Relaxed crystal structures

NaPrTiO4 (P4/nmm), relaxed in r2SCAN:
{"group": "P4/nmm", "origin": 2, "cell": {"a": 3.733, "c": 13.064}, "sites": [["Na", "2c", 0.25, 0.25, 0.0831], ["Pr", "2c", 0.25, 0.25, 0.3903], ["Ti", "2c", 0.25, 0.25, 0.775], ["O", "2c", 0.25, 0.25, 0.5713], ["O", "2c", 0.25, 0.25, 0.9083], ["O", "4f", 0.75, 0.25, 0.262]]}

KPrTiO4 (P-421m), relaxed in r2SCAN:
{"group": "P-42_1m", "cell": {"a": 5.408, "c": 13.413}, "sites": [["K", "4e", 0.2563, 0.7563, 0.0929], ["Pr", "4e", 0.2577, 0.7577, 0.3948], ["Ti", "4e", 0.252, 0.752, 0.7571], ["O", "4e", 0.2278, 0.7278, 0.5689], ["O", "4e", 0.2595, 0.7595, 0.8868], ["O", "2c", 0, 0.5, 0.7336], ["O", "2c", 0, 0.5, 0.2812], ["O", "4d", 0, 0, 0.2743]]}
